Relaxed structures from a DFT study of Cl substituting for Cu at the metastable form of the Σ5 (310)[001] symmetric tilt grain boundary in θ-CuAl2

They can include metastable forms and reference structures, such as a clean host or a free molecule. Learned potentials proposed many of the starting structures, and made any amorphous part.

A periodic cell (112 Al and 56 Cu atoms), relaxed in r2SCAN with the first 24 atoms held:
168
Lattice="9.5995 0 0 -2.3999 9.4891 0 0 0 26.8257" pbc="T T T"
Al 3.6 2.923 0.104
Al 8.4 2.923 0.104
Al -1.199 8.609 0.603
Al 3.6 8.609 0.603
Al 1.2 2.203 1.254
Al 6 2.203 1.254
Cu 0.021 4.552 1.333
Cu 2.38 4.552 1.333
Cu 4.82 4.552 1.333
Cu 7.179 4.552 1.333
Al 3.6 0.436 1.421
Al 8.4 0.436 1.421
Al 1.2 6.786 1.358
Al 6 6.786 1.358
Al 1.2 6.831 25.486
Al 6 6.831 25.486
Al 1.2 3.562 25.773
Al 6 3.562 25.773
Cu 0.025 1.041 26.032
Cu 2.376 1.041 26.032
Cu 4.824 1.041 26.032
Cu 7.175 1.041 26.032
Al -1.199 5.928 26.422
Al 3.6 5.928 26.422
Al 3.61 2.867 2.881
Al 8.407 2.867 2.881
Al -1.194 6.106 2.883
Al 3.605 6.107 2.887
Cu 0.013 8.326 2.98
Cu 2.414 8.329 2.98
Cu 4.812 8.327 2.986
Cu 7.212 8.327 2.975
Al 1.219 0.99 3.534
Al 6.017 0.994 3.534
Al 1.211 4.286 3.554
Al 6.012 4.28 3.557
Al 1.225 6.744 4.633
Al 6.018 6.741 4.634
Al 3.619 0.348 4.724
Al 8.42 0.344 4.724
Cu 0.019 2.615 5.06
Cu 2.425 2.622 5.068
Cu 4.821 2.614 5.071
Cu 7.223 2.611 5.075
Al -1.17 4.868 5.293
Al 3.635 4.874 5.305
Al -1.175 8.065 5.278
Al 3.624 8.079 5.294
Al 1.233 0.965 6.567
Al 6.024 0.976 6.61
Al 1.227 4.222 6.645
Al 6.023 4.213 6.665
Cu 7.232 6.449 6.88
Cu 0.036 6.455 6.886
Cu 2.434 6.464 6.893
Cu 4.833 6.46 6.903
Al 1.247 8.702 7.163
Al 6.024 8.696 7.163
Al 3.634 2.387 7.296
Al 8.434 2.377 7.291
Al -1.153 4.811 8.452
Al 3.647 4.819 8.452
Al -1.168 8.03 8.457
Al 3.632 8.045 8.493
Cu 0.039 0.746 8.791
Cu 2.453 0.75 8.803
Cu 4.837 0.78 8.877
Cu 7.234 0.767 8.868
Al 1.246 2.999 9.029
Al 6.042 3.021 9.074
Al 1.237 6.209 9.126
Al 6.055 6.175 9.131
Al 1.301 8.618 10.426
Al 6.008 8.599 10.366
Al 3.668 2.306 10.534
Al 8.475 2.269 10.461
Cu 2.455 4.578 10.65
Cu 0.058 4.527 10.724
Cu 7.266 4.516 10.705
Cu 4.822 4.586 10.73
Al -1.095 6.82 10.8
Al 1.281 0.377 10.939
Al 3.631 6.876 10.877
Al 6.034 0.564 11.129
Al 1.421 2.842 12.056
Al 6.072 6.096 12.217
Al 5.966 3.077 12.286
Al 1.285 5.978 12.325
Cu 7.273 8.301 12.519
Cu 0.103 8.416 12.652
Cu 2.467 8.378 12.714
Cu 4.875 8.451 12.696
Al 8.519 3.665 12.895
Al -0.198 1.096 13.068
Al 3.669 3.493 13.368
Al -1.157 6.491 13.506
Al 3.743 6.353 13.58
Al 6.977 1.253 13.782
Al 3.627 0.764 14.155
Cu 6.961 4.88 14.503
Al 6.051 7.24 14.646
Cu 2.29 4.895 14.732
Al 1.196 7.183 14.689
Al 1.155 2.667 14.824
Cu -0.087 4.845 14.801
Al -1.22 8.948 14.876
Cu 5.645 2.888 15.014
Al 3.504 8.726 15.092
Al 8.132 3.299 16.151
Al 3.514 3.352 16.279
Al 3.513 6.36 16.338
Al -1.286 6.488 16.272
Cu -0.114 1.128 16.384
Cu 2.287 1.097 16.438
Cu 7.066 1.075 16.364
Cu 4.686 1.082 16.472
Al 5.901 5.142 16.781
Al 1.099 8.435 16.945
Al 5.903 8.458 16.937
Al 1.105 5.138 16.981
Al 5.895 2.718 17.996
Al 1.111 2.707 18.052
Al -1.31 9.095 18.142
Al 3.509 9.07 18.152
Cu 7.115 6.804 18.427
Cu -0.096 6.832 18.473
Cu 2.312 6.821 18.488
Cu 4.724 6.811 18.455
Al 8.298 4.544 18.607
Al 3.503 1.417 18.718
Al 8.295 1.421 18.654
Al 3.518 4.58 18.697
Al 5.945 8.502 19.935
Al 1.143 8.499 19.963
Al 1.102 5.261 20.079
Al 5.934 5.261 20.056
Cu -0.077 3.035 20.294
Cu 2.329 3.05 20.323
Cu 4.737 3.039 20.288
Cu 7.13 3.042 20.287
Al 1.152 0.814 20.545
Al 5.949 0.809 20.543
Al -1.269 7.097 20.677
Al 3.544 7.096 20.685
Al 3.55 1.473 21.887
Al 8.346 1.476 21.883
Al 3.567 4.686 21.898
Al 8.365 4.683 21.893
Cu -0.04 8.747 22.183
Cu 4.762 8.748 22.169
Cu 2.372 8.761 22.187
Cu 7.171 8.759 22.172
Al 5.981 6.505 22.442
Al 1.181 6.514 22.468
Al 1.162 3.355 22.566
Al 5.968 3.357 22.551
Al 1.183 0.926 23.756
Al 5.986 0.929 23.753
Al -1.223 7.274 23.87
Al 3.59 7.276 23.87
Al 3.598 2.697 24.238
Al 8.399 2.694 24.239
Cu -0.017 5.016 24.168
Cu 2.399 5.012 24.168
Cu 4.785 5.015 24.162
Cu 7.197 5.008 24.157
Al 1.182 9.147 24.342
Al 5.982 9.144 24.335

A periodic cell (112 Al, 1 Cl and 55 Cu atoms), relaxed in r2SCAN with the first 24 atoms held:
168
Lattice="9.5995 0 0 -2.3999 9.4891 0 0 0 26.8257" pbc="T T T"
Al 3.6 2.923 0.104
Al 8.4 2.923 0.104
Al -1.199 8.609 0.603
Al 3.6 8.609 0.603
Al 1.2 2.203 1.254
Al 6 2.203 1.254
Cu 0.021 4.552 1.333
Cu 2.38 4.552 1.333
Cu 4.82 4.552 1.333
Cu 7.179 4.552 1.333
Al 3.6 0.436 1.421
Al 8.4 0.436 1.421
Al 1.2 6.786 1.358
Al 6 6.786 1.358
Al 1.2 6.831 25.486
Al 6 6.831 25.486
Al 1.2 3.562 25.773
Al 6 3.562 25.773
Cu 0.025 1.041 26.032
Cu 2.376 1.041 26.032
Cu 4.824 1.041 26.032
Cu 7.175 1.041 26.032
Al -1.199 5.928 26.422
Al 3.6 5.928 26.422
Al 3.591 2.862 2.864
Al 8.384 2.864 2.867
Al -1.195 6.104 2.878
Al 3.598 6.109 2.872
Cu -0.003 8.326 2.958
Cu 2.397 8.323 2.973
Cu 4.795 8.328 2.97
Cu 7.195 8.315 2.972
Al 1.186 0.976 3.518
Al 5.987 0.987 3.52
Al 1.189 4.281 3.539
Al 5.989 4.279 3.546
Al 1.191 6.735 4.604
Al 5.979 6.736 4.617
Al 3.588 0.34 4.706
Al 8.391 0.342 4.703
Cu -0.024 2.608 5.037
Cu 2.383 2.61 5.037
Cu 4.781 2.612 5.044
Cu 7.181 2.607 5.051
Al -1.228 4.858 5.272
Al 3.594 4.867 5.275
Al -1.213 8.044 5.251
Al 3.593 8.07 5.27
Al 1.163 0.947 6.515
Al 5.976 0.972 6.571
Al 1.169 4.227 6.586
Al 5.981 4.197 6.65
Cu -0.032 6.432 6.843
Cu 7.176 6.441 6.877
Cu 2.377 6.451 6.851
Cu 4.784 6.458 6.873
Al 1.186 8.667 7.133
Al 5.975 8.692 7.128
Al 3.574 2.373 7.229
Al 8.365 2.371 7.256
Al 3.575 4.826 8.388
Al -1.21 8.027 8.422
Al 3.578 8.019 8.443
Al 8.342 4.796 8.459
Cu 2.368 0.729 8.712
Cu -0.025 0.733 8.765
Cu 4.764 0.752 8.814
Cu 7.171 0.766 8.832
Al 1.094 3.005 8.924
Al 5.981 3.013 9.06
Al 1.133 6.137 9.056
Al 5.968 6.204 9.108
Al 3.495 2.425 10.111
Al 1.148 8.517 10.296
Al 8.409 2.304 10.358
Al 6.028 8.66 10.36
Cu 2.319 4.53 10.572
Cu -0.061 4.488 10.728
Cu 4.746 4.58 10.664
Cu 7.161 4.515 10.764
Al -1.143 6.83 10.764
Al 3.44 6.811 10.824
Al 5.92 0.094 10.89
Al 1.269 0.331 10.952
Al 5.911 6.413 11.92
Al 1.237 2.687 11.977
Al 1.159 5.956 12.316
Cl 4.828 1.622 12.574
Cu 0.122 8.32 12.627
Cu 7.209 8.476 12.633
Al 5.927 3.773 12.733
Cu 4.803 8.544 12.663
Al 3.301 4.166 12.759
Al 8.503 3.429 12.994
Al -1.29 6.438 13.396
Al 3.411 6.846 13.561
Al 8.406 0.866 14.053
Al 3.619 0.296 14.402
Al 5.958 7.167 14.582
Al 1.195 2.682 14.714
Cu 4.721 4.895 14.653
Cu 7.14 4.853 14.728
Cu -0.049 4.872 14.752
Cu 2.312 5.002 14.788
Al 1.013 7.153 14.755
Al -1.296 8.958 14.862
Al 3.751 9.008 15.027
Al 5.977 2.869 15.375
Al 3.478 3.395 16.347
Al -1.273 6.559 16.279
Al 3.572 6.567 16.309
Cu -0.008 1.137 16.408
Cu 2.364 1.161 16.402
Al 8.463 3.376 16.397
Cu 4.777 1.112 16.477
Cu 7.22 1.149 16.514
Al 5.974 8.439 16.885
Al 1.14 5.184 17.003
Al 5.939 5.19 16.971
Al 1.152 8.475 16.989
Al 1.188 2.727 18.091
Al 5.99 2.741 18.148
Al -1.249 9.127 18.147
Al 3.586 9.1 18.175
Cu 4.768 6.846 18.482
Cu 7.162 6.848 18.465
Cu -0.044 6.873 18.49
Cu 2.364 6.858 18.491
Al 3.572 1.431 18.738
Al 3.557 4.616 18.743
Al 8.402 1.428 18.754
Al 8.377 4.627 18.758
Al 1.18 8.52 19.985
Al 5.98 8.509 19.974
Al 1.173 5.286 20.092
Al 5.968 5.29 20.104
Cu -0.012 3.059 20.346
Cu 4.782 3.056 20.341
Cu 2.383 3.062 20.351
Cu 7.187 3.065 20.358
Al 1.19 0.826 20.562
Al 5.992 0.824 20.57
Al -1.227 7.114 20.702
Al 3.583 7.11 20.704
Al 3.588 1.476 21.909
Al 8.393 1.478 21.91
Al 3.597 4.709 21.919
Al 8.392 4.714 21.919
Cu -0.014 8.762 22.198
Cu 2.399 8.764 22.199
Cu 4.786 8.76 22.197
Cu 7.198 8.767 22.194
Al 1.197 6.522 22.472
Al 5.993 6.522 22.474
Al 1.191 3.368 22.592
Al 5.993 3.373 22.592
Al 1.199 0.937 23.766
Al 5.998 0.936 23.765
Al -1.204 7.287 23.888
Al 3.602 7.289 23.896
Al 3.606 2.706 24.248
Cu -0.006 5.022 24.178
Cu 2.407 5.022 24.176
Cu 4.791 5.023 24.181
Cu 7.208 5.022 24.177
Al 8.403 2.704 24.25
Al 5.995 9.147 24.351
Al 1.197 9.151 24.352

A slab (112 Al, 1 Cl and 55 Cu atoms), relaxed in r2SCAN with the first 24 atoms held:
168
Lattice="9.5995 0 0 -2.3999 9.4891 0 0 0 39.15" pbc="T T F"
Al 1.202 6.825 18.48
Al 6.001 6.825 18.48
Al 1.202 3.579 18.765
Al 6.001 3.579 18.765
Cu 0.028 1.049 19.015
Cu 2.376 1.049 19.015
Cu 4.827 1.049 19.015
Cu 7.175 1.049 19.015
Al -1.198 5.928 19.406
Al 3.602 5.928 19.406
Al 3.602 2.924 19.927
Al 8.401 2.924 19.927
Al -1.198 8.62 20.423
Al 3.602 8.62 20.423
Al 1.202 2.212 21.069
Al 6.001 2.212 21.069
Al 3.602 0.432 21.234
Al 8.401 0.432 21.234
Cu 0.023 4.559 21.152
Cu 2.381 4.559 21.152
Cu 4.822 4.559 21.152
Cu 7.181 4.559 21.152
Al 1.202 6.794 21.172
Al 6.001 6.794 21.172
Al -1.21 6.896 6.515
Al 3.59 6.895 6.514
Al 1.189 7.23 7.513
Al 5.989 7.231 7.512
Cu -0.01 5.014 7.656
Cu 2.39 5.014 7.653
Cu 4.79 5.014 7.655
Cu 7.19 5.015 7.653
Al 1.19 2.91 8.124
Al 5.99 2.911 8.123
Al -1.197 8.998 8.102
Al 3.603 8.996 8.103
Al 3.591 3.432 9.232
Al 8.39 3.432 9.232
Al -1.208 6.539 9.287
Al 3.591 6.537 9.287
Cu -0.004 1.214 9.486
Cu 2.391 1.216 9.488
Cu 4.795 1.214 9.485
Cu 7.19 1.216 9.487
Al 1.193 8.521 9.842
Al 5.993 8.521 9.842
Al 1.193 5.283 9.908
Al 5.994 5.284 9.907
Al 1.191 2.846 11.064
Al 5.991 2.846 11.064
Al -1.209 9.163 11.145
Al 3.59 9.162 11.145
Cu -0.007 6.918 11.447
Cu 2.393 6.917 11.449
Cu 4.793 6.917 11.447
Cu 7.193 6.918 11.449
Al 3.595 4.65 11.649
Al 8.394 4.65 11.649
Al 3.595 1.507 11.717
Al 8.394 1.508 11.717
Al 1.195 8.572 12.94
Al 5.994 8.573 12.94
Al 1.19 5.341 13.038
Al 5.99 5.34 13.037
Cu -0.006 3.112 13.313
Cu 2.389 3.114 13.31
Cu 4.794 3.111 13.313
Cu 7.189 3.113 13.31
Al 1.194 0.871 13.554
Al 5.993 0.871 13.553
Al -1.201 7.141 13.667
Al 3.598 7.139 13.667
Al 3.589 1.519 14.886
Al 8.389 1.518 14.886
Al 3.595 4.733 14.898
Al 8.395 4.733 14.898
Cu -0.009 8.789 15.169
Cu 2.403 8.788 15.166
Cu 4.79 8.789 15.168
Cu 7.203 8.788 15.168
Al 1.2 6.547 15.45
Al 5.999 6.547 15.45
Al 1.2 3.381 15.561
Al 5.999 3.38 15.561
Al 1.2 0.957 16.745
Al 6 0.956 16.745
Al -1.202 7.303 16.875
Al 3.597 7.306 16.876
Cu -0.005 5.031 17.147
Cu 2.408 5.033 17.149
Cu 4.795 5.032 17.146
Cu 7.207 5.032 17.148
Al 3.605 2.717 17.242
Al 8.405 2.716 17.243
Al 1.202 9.153 17.331
Al 6 9.154 17.331
Al 3.603 2.853 22.685
Al 8.4 2.857 22.682
Al -1.196 6.099 22.708
Al 3.607 6.095 22.711
Cu 0.004 8.314 22.795
Cu 2.403 8.312 22.8
Cu 4.802 8.312 22.802
Cu 7.203 8.314 22.797
Al 1.203 0.977 23.329
Al 6 0.978 23.329
Al 1.201 4.273 23.369
Al 6 4.269 23.368
Al 3.603 0.327 24.539
Al 8.402 0.326 24.54
Al 1.204 6.729 24.472
Al 6.004 6.72 24.466
Cu 0 2.591 24.862
Cu 2.403 2.594 24.865
Cu 4.805 2.592 24.871
Cu 7.203 2.594 24.865
Al -1.203 4.853 25.12
Al 3.601 4.852 25.119
Al -1.199 8.038 25.101
Al 3.604 8.04 25.105
Al 1.214 0.936 26.382
Al 6.014 0.932 26.386
Al 1.193 4.185 26.459
Al 6.008 4.176 26.482
Cu 0 6.436 26.735
Cu 2.398 6.438 26.74
Cu 4.799 6.43 26.724
Cu 7.206 6.43 26.735
Al 1.213 8.665 26.972
Al 6.008 8.653 26.975
Al 3.607 2.318 27.069
Al 8.409 2.318 27.075
Al 3.598 4.768 28.215
Al 8.39 4.762 28.25
Al -1.172 7.934 28.435
Al 3.61 7.949 28.422
Cu 0.024 0.681 28.603
Cu 2.415 0.684 28.62
Cu 4.825 0.708 28.623
Cu 7.213 0.699 28.615
Al 1.169 2.921 28.814
Al 6.037 2.94 28.876
Al 5.996 6.13 28.961
Al 1.177 6.186 29.011
Al 3.594 2.366 30.047
Al 6.033 8.555 30.131
Al 8.405 2.227 30.199
Al 1.285 8.628 30.235
Cu -0.012 4.435 30.447
Cu 2.385 4.516 30.388
Cu 4.787 4.519 30.453
Cu 7.204 4.486 30.528
Al 1.27 0.27 30.885
Al 6.03 0.381 30.904
Al -1.084 6.678 30.881
Al 3.444 6.777 30.936
Al 1.263 2.761 31.916
Al 5.964 6.14 31.92
Al 5.924 2.872 32.051
Al 1.18 5.713 32.28
Cu 4.854 8.277 32.321
Al 3.642 1.131 32.428
Cu 0.242 8.08 32.412
Cu 7.262 8.199 32.37
Al 8.535 0.908 32.58
Al 8.441 3.634 32.625
Al 3.532 4.002 32.606
Cl 1.019 9.419 34.259

A slab (112 Al, 1 Cl and 55 Cu atoms), relaxed in r2SCAN with the first 24 atoms held:
168
Lattice="9.5995 0 0 -2.3999 9.4891 0 0 0 39.15" pbc="T T F"
Al 1.202 6.825 18.48
Al 6.001 6.825 18.48
Al 1.202 3.579 18.765
Al 6.001 3.579 18.765
Cu 0.028 1.049 19.015
Cu 2.376 1.049 19.015
Cu 4.827 1.049 19.015
Cu 7.175 1.049 19.015
Al -1.198 5.928 19.406
Al 3.602 5.928 19.406
Al 3.602 2.924 19.927
Al 8.401 2.924 19.927
Al -1.198 8.62 20.423
Al 3.602 8.62 20.423
Al 1.202 2.212 21.069
Al 6.001 2.212 21.069
Al 3.602 0.432 21.234
Al 8.401 0.432 21.234
Cu 0.023 4.559 21.152
Cu 2.381 4.559 21.152
Cu 4.822 4.559 21.152
Cu 7.181 4.559 21.152
Al 1.202 6.794 21.172
Al 6.001 6.794 21.172
Al -1.21 6.896 6.515
Al 3.59 6.896 6.515
Al 1.19 7.231 7.513
Al 5.99 7.231 7.513
Cu -0.009 5.014 7.655
Cu 2.391 5.015 7.653
Cu 4.79 5.015 7.655
Cu 7.191 5.015 7.653
Al 1.191 2.911 8.124
Al 5.99 2.911 8.124
Al -1.2 8.998 8.102
Al 3.6 8.998 8.102
Al 3.59 3.432 9.232
Al 8.39 3.432 9.232
Al -1.208 6.538 9.287
Al 3.591 6.539 9.286
Cu -0.004 1.214 9.486
Cu 2.39 1.217 9.486
Cu 4.795 1.215 9.486
Cu 7.19 1.217 9.486
Al 1.193 8.522 9.843
Al 5.992 8.522 9.843
Al 1.194 5.282 9.908
Al 5.994 5.284 9.908
Al 1.191 2.846 11.064
Al 5.99 2.846 11.064
Al -1.209 9.162 11.144
Al 3.591 9.163 11.144
Cu -0.007 6.917 11.446
Cu 2.394 6.917 11.448
Cu 4.793 6.918 11.447
Cu 7.193 6.917 11.449
Al 3.595 4.65 11.65
Al 8.395 4.65 11.649
Al 3.594 1.507 11.717
Al 8.394 1.507 11.716
Al 1.194 8.572 12.94
Al 5.994 8.573 12.94
Al 1.19 5.341 13.037
Al 5.99 5.34 13.037
Cu -0.006 3.111 13.313
Cu 2.389 3.113 13.311
Cu 4.794 3.111 13.314
Cu 7.189 3.113 13.31
Al 1.195 0.871 13.553
Al 5.994 0.871 13.553
Al -1.201 7.14 13.667
Al 3.597 7.139 13.667
Al 3.589 1.518 14.888
Al 8.389 1.517 14.886
Al 3.595 4.733 14.898
Al 8.395 4.733 14.898
Cu -0.009 8.788 15.168
Cu 2.402 8.788 15.167
Cu 4.79 8.788 15.168
Cu 7.202 8.788 15.167
Al 1.2 6.546 15.448
Al 5.999 6.546 15.448
Al 1.199 3.38 15.562
Al 5.999 3.38 15.562
Al 1.201 0.955 16.745
Al 6 0.954 16.745
Al -1.202 7.302 16.871
Al 3.596 7.304 16.874
Cu -0.005 5.031 17.148
Cu 2.408 5.032 17.148
Cu 4.795 5.032 17.147
Cu 7.207 5.032 17.149
Al 3.605 2.717 17.244
Al 8.406 2.716 17.243
Al 1.201 9.153 17.331
Al 6 9.154 17.331
Al 3.602 2.856 22.691
Al 8.404 2.855 22.685
Al -1.195 6.102 22.7
Al 3.604 6.099 22.706
Cu 0.004 8.32 22.798
Cu 2.403 8.319 22.797
Cu 4.803 8.314 22.799
Cu 7.204 8.318 22.799
Al 1.206 0.985 23.337
Al 5.998 0.983 23.33
Al 1.2 4.266 23.365
Al 5.999 4.264 23.368
Al 3.603 0.331 24.549
Al 8.403 0.332 24.536
Al 1.203 6.725 24.452
Al 6.009 6.724 24.46
Cu 0.003 2.598 24.875
Cu 2.402 2.6 24.886
Cu 4.801 2.592 24.878
Cu 7.204 2.595 24.867
Al -1.2 4.851 25.109
Al 3.601 4.851 25.107
Al -1.199 8.043 25.103
Al 3.604 8.045 25.099
Al 1.215 0.943 26.392
Al 6.007 0.941 26.388
Al 1.201 4.18 26.495
Al 6.004 4.169 26.488
Cu -0.001 6.428 26.704
Cu 2.404 6.429 26.701
Cu 4.805 6.416 26.711
Cu 7.206 6.42 26.729
Al 1.197 8.659 26.971
Al 6.014 8.653 26.964
Al 3.606 2.332 27.104
Al 8.401 2.337 27.084
Al -1.189 4.773 28.278
Al 3.595 4.784 28.263
Al 3.606 7.969 28.334
Al -1.176 7.948 28.392
Cu 0.018 0.706 28.591
Cu 4.804 0.686 28.631
Cu 7.209 0.701 28.596
Cu 2.405 0.691 28.651
Al 6.016 2.928 28.866
Al 1.194 2.959 28.889
Al 1.193 6.137 28.938
Al 6.006 6.112 28.966
Al 3.598 2.319 30.125
Al 6.014 8.556 30.106
Al 8.409 2.244 30.174
Al 1.227 8.535 30.228
Cu 2.413 4.54 30.529
Cu 4.815 4.481 30.481
Cu 7.211 4.477 30.528
Cu -0.002 4.494 30.554
Al 3.59 6.765 30.733
Al 5.994 0.28 30.845
Al -1.18 6.741 30.795
Al 1.18 0.356 30.89
Al 1.236 6.183 31.898
Al 5.986 2.725 31.974
Al 1.232 2.792 31.988
Al 5.982 6.1 31.97
Cu 4.789 8.21 32.306
Cu 7.177 8.239 32.357
Cu 0.056 8.337 32.419
Al 8.326 0.89 32.538
Al 3.516 1.027 32.491
Al 8.394 3.564 32.618
Al 3.634 3.706 32.6
Cl 0.997 6.719 34.033

A slab (112 Al, 1 Cl and 55 Cu atoms), relaxed in r2SCAN with the first 24 atoms held:
168
Lattice="9.5995 0 0 -2.3999 9.4891 0 0 0 39.15" pbc="T T F"
Al 1.202 6.825 18.48
Al 6.001 6.825 18.48
Al 1.202 3.579 18.765
Al 6.001 3.579 18.765
Cu 0.028 1.049 19.015
Cu 2.376 1.049 19.015
Cu 4.827 1.049 19.015
Cu 7.175 1.049 19.015
Al -1.198 5.928 19.406
Al 3.602 5.928 19.406
Al 3.602 2.924 19.927
Al 8.401 2.924 19.927
Al -1.198 8.62 20.423
Al 3.602 8.62 20.423
Al 1.202 2.212 21.069
Al 6.001 2.212 21.069
Al 3.602 0.432 21.234
Al 8.401 0.432 21.234
Cu 0.023 4.559 21.152
Cu 2.381 4.559 21.152
Cu 4.822 4.559 21.152
Cu 7.181 4.559 21.152
Al 1.202 6.794 21.172
Al 6.001 6.794 21.172
Al -1.211 6.892 6.515
Al 3.589 6.892 6.514
Al 1.189 7.227 7.513
Al 5.988 7.227 7.513
Cu -0.01 5.011 7.654
Cu 2.39 5.01 7.651
Cu 4.79 5.011 7.654
Cu 7.19 5.011 7.651
Al 1.19 2.907 8.122
Al 5.99 2.908 8.123
Al -1.2 8.993 8.102
Al 3.601 8.993 8.103
Al 3.589 3.429 9.231
Al 8.39 3.429 9.231
Al -1.209 6.533 9.286
Al 3.59 6.533 9.286
Cu -0.005 1.211 9.485
Cu 2.39 1.213 9.486
Cu 4.795 1.211 9.486
Cu 7.19 1.213 9.486
Al 1.193 8.519 9.842
Al 5.992 8.519 9.843
Al 1.193 5.279 9.907
Al 5.993 5.279 9.907
Al 1.191 2.842 11.063
Al 5.991 2.842 11.064
Al -1.209 9.16 11.145
Al 3.59 9.16 11.145
Cu -0.007 6.915 11.446
Cu 2.393 6.914 11.448
Cu 4.792 6.915 11.446
Cu 7.193 6.914 11.448
Al 3.595 4.647 11.648
Al 8.395 4.647 11.648
Al 3.594 1.505 11.717
Al 8.394 1.505 11.716
Al 1.195 8.57 12.939
Al 5.994 8.571 12.939
Al 1.19 5.338 13.037
Al 5.99 5.338 13.036
Cu -0.006 3.11 13.312
Cu 2.389 3.111 13.31
Cu 4.794 3.11 13.313
Cu 7.188 3.111 13.309
Al 1.194 0.87 13.554
Al 5.994 0.869 13.553
Al -1.203 7.138 13.666
Al 3.597 7.138 13.667
Al 3.589 1.517 14.886
Al 8.389 1.517 14.885
Al 3.595 4.731 14.899
Al 8.395 4.731 14.898
Cu -0.009 8.787 15.168
Cu 2.403 8.787 15.167
Cu 4.79 8.787 15.168
Cu 7.202 8.787 15.168
Al 1.201 6.544 15.448
Al 5.999 6.545 15.449
Al 1.198 3.379 15.561
Al 5.999 3.379 15.561
Al 1.2 0.955 16.745
Al 6 0.954 16.745
Al -1.202 7.302 16.873
Al 3.597 7.304 16.875
Cu -0.005 5.031 17.147
Cu 2.408 5.032 17.15
Cu 4.795 5.031 17.146
Cu 7.207 5.032 17.148
Al 3.605 2.716 17.242
Al 8.404 2.717 17.242
Al 1.201 9.154 17.33
Al 6 9.154 17.33
Al 3.598 2.857 22.687
Al 8.401 2.856 22.681
Al -1.192 6.098 22.706
Al 3.605 6.096 22.709
Cu 0.003 8.316 22.806
Cu 2.4 8.311 22.803
Cu 4.803 8.312 22.799
Cu 7.202 8.314 22.804
Al 1.204 0.982 23.332
Al 5.997 0.978 23.328
Al 1.2 4.275 23.368
Al 5.996 4.275 23.365
Al 3.601 0.331 24.541
Al 8.4 0.334 24.529
Al 1.199 6.722 24.477
Al 5.999 6.722 24.47
Cu -0.001 2.598 24.863
Cu 2.401 2.604 24.878
Cu 4.799 2.601 24.866
Cu 7.2 2.602 24.857
Al -1.206 4.852 25.124
Al 3.593 4.855 25.122
Al -1.204 8.038 25.117
Al 3.598 8.027 25.106
Al 6.006 0.942 26.347
Al 1.215 0.953 26.379
Al 1.191 4.173 26.497
Al 5.997 4.163 26.493
Cu -0.007 6.423 26.733
Cu 2.397 6.415 26.748
Cu 4.795 6.406 26.736
Cu 7.188 6.415 26.734
Al 6.013 8.648 26.938
Al 1.195 8.65 26.957
Al 3.6 2.356 27.088
Al 8.409 2.357 27.067
Al 3.59 4.769 28.318
Al 8.386 4.78 28.281
Al 3.619 7.973 28.349
Al -1.199 7.962 28.367
Cu 4.806 0.712 28.548
Cu 7.228 0.718 28.53
Cu 0.018 0.706 28.587
Cu 2.411 0.691 28.618
Al 5.988 2.947 28.885
Al 1.202 2.955 28.882
Al 1.183 6.14 28.985
Al 5.968 6.126 28.999
Al 8.412 2.289 30.14
Al 6.024 8.572 30.145
Al 3.59 2.226 30.18
Al 1.31 8.608 30.196
Cu -0.011 4.505 30.51
Cu 7.184 4.507 30.525
Cu 2.409 4.492 30.579
Cu 4.781 4.452 30.6
Al 6.106 0.349 30.665
Al 1.236 0.402 30.843
Al -1.225 6.741 30.781
Al 3.609 6.778 30.786
Al 1.208 6.233 31.868
Al 5.972 6.212 31.94
Al 6.065 2.724 31.966
Al 1.157 2.82 32.016
Cu 0.058 8.312 32.278
Cu 7.215 8.29 32.361
Cu 4.763 8.381 32.419
Al 8.623 1.01 32.543
Al 4.217 0.595 32.574
Al 8.385 3.71 32.624
Al 3.616 3.317 32.674
Cl 3.162 9.099 34.122
